Relaxed structures: amorphous Si66Al22B12 oxynitride with 42% N

A learned potential made each cell by melting and quenching, and DFT then relaxed it at 0 K.

A cell of the glass, with its volume free (Al9B5N26O36Si27), relaxed in r2SCAN+rVV10:
103
Lattice="10.868 0 0 0 10.868 0 0 0 10.868" pbc="T T T"
B 7.859 1.578 0.178
B 6.051 3.314 0.192
N 3.673 7.412 0.201
O 1.719 9.327 0.601
N 7.324 2.772 0.704
O 9.02 0.864 0.848
O 5.316 4.077 1.087
Si 8.702 9.937 1.276
O 5.462 9.125 1.387
Al 10.613 4.596 1.479
N 0.74 1.011 1.61
Si 4.528 7.834 1.629
Si 0.787 10.109 1.665
N 10.176 9.267 1.826
N 9.675 3.211 2.041
Si 10.081 1.569 2.071
N 0.168 6.153 2.184
Si 7.965 3.287 2.258
O 7.427 4.819 2.448
Si 5.79 4.915 2.421
N 5.11 6.418 2.474
N 7.579 10.395 2.452
Si 5.919 10.016 2.687
O 2.475 5.542 2.926
Al 10.416 7.726 2.889
N 3.444 8.091 2.906
B 1.316 6.284 2.982
Si 1.703 1.028 3.116
O 3.112 1.733 3.1
N 5.157 0.477 3.208
N 1.617 10.185 3.159
N 7.409 2.285 3.491
Si 3.738 6.491 3.486
N 9.631 0.893 3.604
Si 7.925 0.655 3.751
B 4.228 1.26 3.83
O 5.27 4.29 3.895
Si 2.338 8.874 3.886
O 6.01 8.931 3.931
N 1.242 7.435 4.036
O 9.19 7.532 4.036
O 0.876 1.773 4.295
Al 6.031 2.707 4.558
B 10.502 1.28 4.704
N 4.511 1.901 5.156
N 3.637 6.296 5.213
N 7.452 0.08 5.309
O 2.857 9.263 5.333
Si 6.517 9.459 5.368
Si 1.807 6.403 5.463
N 0.687 5.233 5.627
Si 9.129 7.918 5.553
Al 5.109 4.994 5.723
O 6.606 3.79 5.876
O 7.679 8.425 5.9
N 10.258 1.193 6.105
O 10.203 9.015 6.095
O 6.172 6.238 6.334
Al 3.746 8.133 6.3
O 9.311 3.936 6.49
O 9.072 6.48 6.517
N 5.326 9.033 6.499
Al 8.509 0.801 6.677
Si 3.928 2.017 6.709
Si 10.339 5.187 6.705
O 2.106 7.297 6.841
O 2.34 1.626 6.881
Si 7.794 3.634 7.022
Si 0.734 1.339 7.24
O 4.233 3.72 7.208
Si 7.446 6.362 7.307
N 7.58 2.097 7.623
Si 10.345 9.598 7.637
O 4.91 1.354 7.879
O 0.653 10.673 7.867
O 7.594 4.905 8.045
Si 5.984 8.603 7.974
O 8.884 10.385 8.067
N 0.177 5.498 8.32
Al 1.164 7.404 8.325
O 0.324 2.444 8.352
N 7.354 7.626 8.372
O 10.508 8.262 8.479
O 4.714 7.846 8.637
Si 6.28 1.801 8.734
O 6.368 9.999 8.69
Si 4.211 3.913 8.941
O 2.305 8.552 9.001
Al 1.011 3.819 9.086
O 4.461 5.468 9.199
O 2.696 3.605 9.359
Si 7.778 10.273 9.416
N 5.555 3.065 9.7
N 7.32 0.954 9.922
Si 10.6 5.959 9.933
Si 4.822 6.849 9.928
Al 7.802 7.457 10.159
O 1.024 6.933 10.279
O 9.169 6.372 10.475
Si 2.233 8.139 10.528
O 0.182 4.476 10.635
O 6.233 6.858 10.722
N 8.224 9.238 10.664

A cell of the glass, with its volume free (Al9B5N26O36Si27), relaxed in r2SCAN+rVV10:
103
Lattice="10.7332 0 0 0 10.7332 0 0 0 10.7332" pbc="T T T"
O 9.391 6.795 0.081
Al 7.195 9.597 0.101
N 4.092 6.262 0.509
O 2.015 4.954 0.604
Si 3.94 9.861 0.747
O 5.789 1.834 0.754
Al 2.703 2.186 0.853
Si 0.479 4.444 0.856
O 7.279 8.092 0.996
Si 10.097 2.161 1.142
N 2.962 0.423 1.224
O 1.023 2.759 1.181
N 9.581 3.764 1.203
O 6.136 4.696 1.176
N 1.898 7.572 1.196
O 8.044 10.613 1.214
Si 5.383 3.23 1.394
Si 8.549 7.236 1.435
Si 3.355 5.124 1.592
N 3.77 3.477 1.691
N 0.22 5.576 2.19
Si 0.573 7.223 2.212
N 8.125 5.899 2.342
N 3.917 9.139 2.367
Si 9.415 4.863 2.476
Si 3.081 7.684 2.516
N 9.809 7.992 2.469
N 9.63 1.384 2.614
Si 8.311 0.269 2.739
Si 3.189 10.691 2.846
O 6.096 3.14 2.942
Al 6.679 4.992 2.873
N 3.633 6.133 3.112
O 6.984 0.847 3.494
O 4.357 0.961 3.451
O 1.654 7.834 3.561
O 1.831 10.645 3.652
Si 5.723 1.738 3.823
N 9.295 3.982 3.86
O 8.661 9.871 3.872
Si 9.958 2.394 3.989
Si 9.254 8.396 4.068
N 6.111 5.639 4.434
N 0.817 2.284 4.474
Si 4.527 6.19 4.69
O 8.258 7.341 4.765
B 2.041 2.705 4.896
O 3.03 3.67 4.922
O 4.738 7.844 5.006
B 8.716 3.77 5.143
O 10.538 8.532 5.131
Al 1.319 0.544 5.226
Si 1.431 8.229 5.19
O 5.413 2.321 5.304
N 8.876 2.307 5.332
Si 7.354 6.18 5.51
O 2.715 1.6 5.691
Si 3.972 2.694 5.935
N 8.24 4.788 6.016
N 1.911 9.651 5.981
O 1.808 6.993 6.102
O 4.041 5.707 6.193
Si 5.451 8.227 6.438
O 6.421 9.52 6.405
O 10.533 0.533 6.505
Si 9.176 1.575 6.82
N 6.598 6.905 6.919
Al 10.615 9.503 7.025
O 8.998 9.005 7.206
Al 3.069 6.669 7.297
O 8.01 0.621 7.378
N 3.998 2.775 7.596
O 6.606 3.486 7.609
Si 8.091 4.145 7.609
N 4.122 8.461 7.598
Si 2.625 9.53 7.56
Si 7.628 9.773 7.554
N 9.261 2.944 7.876
O 2.99 0.266 8.141
O 1.262 2.382 8.252
B 6.948 6.513 8.265
N 1.164 8.898 8.281
Si 2.767 1.879 8.467
Si 5.413 2.969 8.547
O 10.528 6.902 8.512
B 1.034 7.523 8.622
N 8.103 5.563 8.654
N 2.232 6.711 8.974
N 7.016 9.3 9.029
Al 10.553 2.834 9.107
O 5.781 1.482 9.152
Al 5.229 8.819 9.222
O 6.01 6.837 9.283
Si 9.607 5.964 9.436
O 5.246 4.049 9.713
O 10.629 4.616 9.843
O 3.201 2.178 9.961
O 3.654 8.645 10.312
B 5.614 0.99 10.4
O 10.098 1.643 10.359
Al 5.535 5.581 10.434
Si 2.82 7.115 10.504
N 5.381 10.304 10.688

A cell of the glass, with its volume free (Al9B5N26O36Si27), relaxed in r2SCAN+rVV10:
103
Lattice="10.9979 0 0 0 10.9979 0 0 0 10.9979" pbc="T T T"
N 9.06 10.034 0.064
Si 7.5 10.653 0.102
O 5.252 7.944 0.221
N 2.534 0.714 0.269
Al 5.133 4.545 0.574
Si 7.206 2.484 0.656
O 1.617 5.51 0.739
O 0.311 1.895 0.768
Si 10.192 3.08 0.764
N 8.658 2.77 1.436
O 6.022 5.849 1.434
Al 8.196 6.174 1.589
O 6.006 2.024 1.673
O 3.753 4.288 1.702
Si 5.225 7.257 1.681
O 7.566 7.791 1.737
N 6.958 10.428 1.742
N 10.195 6.806 1.943
O 3.661 6.865 1.924
Al 2.569 0.224 1.984
Si 0.346 5.552 1.972
N 10.577 4.096 2.08
Si 2.801 5.529 2.088
O 2.694 9.48 2.342
Si 6.118 0.668 2.543
Si 7.061 8.984 2.658
N 4.474 0.217 2.854
Si 9.096 3.634 2.88
N 5.394 8.476 2.912
N 8.087 5.006 3.102
B 10.262 7.458 3.086
Si 4.087 9.501 3.133
N 1.537 5.726 3.205
O 2.214 1.082 3.547
N 6.809 0.861 4.029
O 7.895 8.928 4.041
O 9.271 2.6 4.081
Si 3.601 0.74 4.272
N 10.444 7.855 4.35
O 6.098 3.495 4.429
Si 6.994 4.872 4.382
O 5.785 5.988 4.502
Al 8.54 1.152 4.731
Al 1.066 6.701 4.702
O 3.647 10.048 4.781
O 2.286 7.879 4.9
Si 9.232 9.024 4.94
N 9.682 10.685 4.94
Si 6.216 2.016 5.095
N 4.354 1.79 5.428
O 1.281 10.239 5.64
Si 2.475 9.201 5.725
O 7.791 4.911 5.832
Si 5.089 6.267 5.948
N 7.512 1.89 6.147
O 3.506 5.782 6.066
Si 10.907 10.948 6.068
O 0.959 5.558 6.216
O 5.156 7.869 6.154
B 3.719 2.602 6.323
O 8.958 8.509 6.47
O 0.177 1.46 6.618
B 7.107 4.827 7.018
Si 2.454 5.014 7.024
N 5.823 5.399 7.212
O 3.072 8.992 7.185
N 3.185 3.394 7.258
Si 4.722 8.915 7.328
O 0.257 7.758 7.449
N 5.393 10.382 7.403
Si 7.745 2.261 7.724
Si 9.962 8.766 7.736
N 10.405 10.398 7.683
Si 0.295 6.158 7.783
O 7.698 3.966 8.024
Si 10.583 1.065 8.153
N 9.282 2.1 8.396
N 9.81 5.639 8.395
O 6.443 1.732 8.5
N 1.745 5.542 8.494
Si 5.605 0.344 8.726
O 4.89 7.941 8.758
Al 9.438 3.887 8.851
Al 5.504 6.062 8.925
O 0.765 1.244 9.227
Al 3.832 2.977 9.18
O 7.144 6.541 9.185
N 9.332 8.162 9.226
N 4.198 1.166 9.414
Si 8.719 6.529 9.475
N 4.259 4.857 9.873
N 6.3 10.198 9.941
O 2.243 3.159 10.121
Al 2.35 4.969 10.139
Si 5.09 9.024 10.069
B 9.209 9.094 10.206
O 3.715 9.873 10.232
B 3.495 0.26 10.285
O 10.337 3.74 10.316
Si 1.42 1.767 10.603
O 7.576 1.23 10.734
O 6.504 3.702 10.902
O 8.787 5.908 10.957

A cell of the glass, with its volume free (Al9B5N26O36Si27), relaxed in r2SCAN+rVV10:
103
Lattice="10.8237 0 0 0 10.8237 0 0 0 10.8237" pbc="T T T"
O 8.854 5.388 0.131
O 1.39 10.803 0.215
Si 2.338 6.837 0.327
O 6.368 10.141 0.368
Si 6.332 2.709 0.814
Si 2.417 9.68 0.836
Si 7.425 5.479 0.864
N 7.617 1.566 1.225
O 4.786 2.533 1.337
Al 0.946 4.27 1.42
O 3.727 10.459 1.358
N 1.378 6.324 1.629
O 7.384 6.865 1.616
Si 7.055 0.015 1.658
N 7.191 4.002 1.762
O 10.066 3.114 1.998
O 1.865 8.906 2.124
Si 8.46 2.771 2.181
N 10.138 8.347 2.239
N 1.942 3.003 2.327
O 8.166 9.825 2.429
O 10.613 0.338 2.583
Si 0.839 7.737 2.599
Al 8.422 7.806 2.563
O 5.9 0.237 2.746
Si 3.643 2.706 2.665
Si 4.323 10.651 2.856
Al 0.411 1.977 2.952
Si 9.814 9.855 3.007
N 3.56 1.181 3.608
N 4.593 3.83 3.62
Al 6.47 3.788 3.622
O 4.328 9.249 3.625
N 7.901 2.634 3.739
O 8.281 7.169 4.109
O 1.008 7.785 4.266
O 10.423 2.085 4.505
N 9.638 9.466 4.746
Si 8.871 2.084 4.975
B 4.116 3.88 5.016
O 7.052 4.805 5.01
Al 4.925 9.216 5.233
O 2.701 4.536 5.268
Si 3.415 1.218 5.366
Al 8.184 6.18 5.413
Si 0.291 8.799 5.436
O 6.685 9.157 5.44
Si 8.149 9.85 5.643
N 8.079 0.734 5.665
N 4.413 2.6 5.814
O 4.765 5.024 5.913
Al 3.352 6.15 5.912
O 4.444 7.601 5.925
N 1.287 10.1 5.909
N 1.976 1.803 6.13
N 3.804 10.49 6.055
O 8.774 3.105 6.249
N 9.534 5.604 6.446
Si 6.293 4.977 6.473
B 2.626 9.803 6.512
Al 1.949 3.55 6.602
O 6.839 6.505 6.706
Si 0.88 0.706 6.803
N 0.402 7.812 6.871
O 10.182 1.124 7.133
Si 9.709 4.065 7.128
Si 8.632 0.693 7.298
O 0.434 3.773 7.326
Si 4.795 2.972 7.405
Al 5.501 7.545 7.418
B 1.754 7.65 7.395
N 8.475 9.825 7.386
N 2.309 6.293 7.47
Si 10.093 6.749 7.548
N 6.334 3.708 7.577
N 2.629 8.795 7.597
O 8.774 7.554 7.997
N 3.31 3.837 8.104
B 8.372 8.794 8.345
O 1.235 0.4 8.386
O 7.825 1.513 8.417
N 4.898 6.179 8.475
O 4.467 1.897 8.594
Si 3.315 5.52 8.597
N 5.263 8.976 8.618
Si 7.491 3.073 8.739
N 8.965 3.959 8.728
B 3.36 2.638 8.995
O 10.601 6.092 8.964
Si 3.578 9.104 8.984
O 3.43 10.612 9.541
O 7.778 8.867 9.585
Si 2.052 0.633 9.711
Si 9.924 4.873 9.841
O 2.441 2.213 9.878
Si 6.235 9.004 10.046
O 6.569 2.975 10.073
Si 5.032 6.328 10.156
N 3.331 5.731 10.36
N 2.696 8.377 10.503
O 0.362 4.258 10.623
O 6.113 5.325 10.754
O 5.484 7.743 10.817

A cell of the glass, with its volume free (Al9B5N26O36Si27), relaxed in r2SCAN+rVV10:
103
Lattice="10.694 0 0 0 10.694 0 0 0 10.694" pbc="T T T"
Si 2.503 1.498 0.146
N 10.353 9.433 0.081
N 9.897 3.079 0.15
Si 5.825 1.343 0.336
Si 0.713 3.917 0.286
Si 10.382 0.42 0.589
Si 4.246 9.844 0.616
Si 6.523 4.09 0.74
B 4.145 3.229 0.804
N 6.968 2.43 0.946
Si 2.447 7.659 0.935
O 1.201 0.871 0.967
N 4.862 4.392 1.103
N 9.052 6.912 1.13
Si 10.132 8.22 1.21
N 4.947 0.44 1.533
Al 8.765 2.404 1.528
O 0.895 7.456 1.562
N 3.271 8.934 1.628
N 3.24 2.359 1.73
N 9.404 0.725 1.929
O 7.246 4.935 1.944
O 2.922 6.366 1.873
N 1.143 4.308 1.964
B 3.872 1.107 2.28
Al 4.318 5.471 2.536
O 6.961 7.917 2.619
Al 1.248 6.022 2.674
Si 8.463 7.339 2.712
N 9.553 8.719 2.773
Si 2.224 3.367 2.907
O 8.841 3.329 3.197
Si 3.398 9.386 3.232
Si 9.672 10.36 3.241
N 3.141 0.411 3.289
Si 7.676 4.565 3.462
N 3.525 4.215 3.643
O 5.167 6.486 3.663
N 8.603 5.982 3.85
O 4.862 9.102 3.769
O 0.513 10.597 3.831
Si 5.931 7.892 3.884
O 2.236 8.576 3.948
N 1.197 2.474 3.982
Si 1.728 0.893 4.134
O 6.334 3.978 4.238
O 8.703 0.168 4.426
N 0.692 6.503 4.397
Al 10.169 3.101 4.476
Si 4.733 3.796 4.791
Si 9.849 5.992 5.098
Si 1.372 7.907 5.132
O 4.488 2.212 5.2
O 6.764 8.323 5.19
O 8.8 2.448 5.745
N 10.11 4.443 5.733
O 2.344 0.549 5.755
Si 8.843 0.788 5.921
N 0.205 8.834 5.887
O 4.56 4.684 6.115
Si 3.991 1.019 6.173
Al 6.519 9.667 6.242
O 4.923 10.42 6.165
O 9.194 6.928 6.258
O 2.509 8.121 6.36
O 10.328 0.744 6.516
Al 0.937 10.327 6.642
O 7.538 0.311 6.653
O 4.639 7.299 6.79
Si 9.172 3.659 6.92
B 3.651 8.177 7.032
Si 10.139 7.937 7.119
O 7.884 4.54 7.348
Si 4.348 5.754 7.3
O 3.881 1.582 7.7
O 6.678 8.929 7.916
O 2.929 5.672 8.015
O 0.367 6.988 8.019
N 9.191 9.032 8.097
O 3.778 9.114 8.133
O 6.041 3.028 8.228
O 9.728 2.984 8.291
O 5.579 5.573 8.314
B 7.903 8.443 8.446
N 1.098 9.955 8.406
Si 6.728 4.477 8.491
Si 5.029 1.929 8.804
Al 1.628 6.328 8.982
Al 5.444 9.594 8.971
Si 10.214 9.982 9.104
O 7.818 7.391 9.245
Si 2.426 9.375 9.241
N 5.914 0.61 9.46
B 9.795 2.344 9.539
N 9.842 0.9 9.691
N 2.332 7.813 9.973
N 7.287 4.738 10.068
O 0.862 5.281 10.141
O 1.821 2.868 10.24
N 3.118 10.625 10.213
N 4.386 2.354 10.369
Al 8.161 6.256 10.443
O 5.256 8.874 10.524

A cell of the glass, with its volume free (Al9B4N25O34Si26), relaxed in r2SCAN+rVV10:
98
Lattice="10.6564 0 0 0 10.6564 0 0 0 10.6564" pbc="T T T"
Si 5.959 10.312 0.043
O 6.29 6.059 0.191
O 6.437 8.752 0.295
O 5.2 3.221 0.582
N 7.712 3.283 0.683
N 8.723 7.017 0.682
Si 6.984 7.32 0.879
Al 3.488 3.661 1.303
Si 6.359 2.356 1.367
N 6.119 0.689 1.456
N 2.921 1.851 1.477
N 10.237 3.247 1.712
N 0.299 8.467 1.846
Si 9.872 7.146 1.99
O 0.09 5.811 2.07
B 1.738 8.401 2.124
N 0.325 0.83 2.317
Si 8.402 3.474 2.34
O 2.084 4.497 2.325
O 4.374 4.964 2.342
B 10.03 1.863 2.357
N 2.707 7.418 2.394
O 6.749 7.323 2.474
Si 2.037 0.939 2.658
Si 0.441 4.393 2.713
O 4.861 9.417 2.742
Si 3.01 5.835 2.829
N 2.042 9.795 2.826
Si 0.215 9.872 2.821
N 8.748 1.866 2.911
Si 5.593 0.121 3.01
N 6.521 2.966 2.979
O 8.738 4.616 3.43
O 9.302 7.24 3.514
Al 3.487 8.749 3.601
Al 5.367 4.278 3.726
O 4.474 0.987 3.808
Si 7.453 1.829 4.013
Si 6.472 7.095 4.044
O 9.718 9.716 3.968
O 6.85 0.316 4.058
N 2.075 1.556 4.279
O 0.585 4.178 4.334
O 3.15 5.797 4.43
O 4.951 7.613 4.37
N 6.419 5.494 4.575
Si 9.022 8.379 4.623
O 4.24 3.402 4.709
Si 3.681 1.917 4.847
O 7.431 8.172 4.862
Al 7.945 4.593 5.074
N 2.814 8.342 5.343
O 10.075 1.643 5.436
N 7.656 2.759 5.395
Si 3.8 6.992 5.38
Si 1.005 1.328 5.641
Si 0.727 4.123 5.981
O 9.753 8.17 6.047
Si 8.994 2.451 6.371
O 1.143 10.569 6.354
O 3.804 1.529 6.454
N 9.714 4.148 6.534
O 1.556 5.406 6.538
N 1.464 2.68 6.628
N 4.357 6.195 6.747
Al 2.075 9.177 6.728
O 7.576 5.268 6.84
Al 5.826 5.207 7.235
Si 2.95 5.511 7.426
Si 2.95 2.452 7.509
O 8.633 1.76 7.744
Si 9.767 8.268 7.665
Si 8.951 5.141 7.793
N 3.427 4.023 7.949
O 0.797 8.222 8.008
O 3.152 9.444 8.051
N 9.166 6.806 8.302
O 9.189 9.591 8.321
O 6.064 4.36 8.692
O 2.546 6.395 8.681
Al 8.585 0.47 8.912
N 3.13 2.177 9.231
B 3.243 3.626 9.335
Si 1.494 7.366 9.315
N 9.249 4.612 9.439
O 7.003 0.305 9.645
Si 2.955 9.64 9.606
Si 9.462 6.279 9.936
N 9.939 1.32 10.035
N 1.704 0.159 10.126
B 0.472 0.717 10.071
O 0.379 6.639 10.189
O 2.355 8.306 10.294
O 3.058 4.366 10.431
Al 6.349 4.412 10.359
N 4.231 10.465 10.375
Al 9.432 3.078 10.505
Si 3.108 1.149 10.584
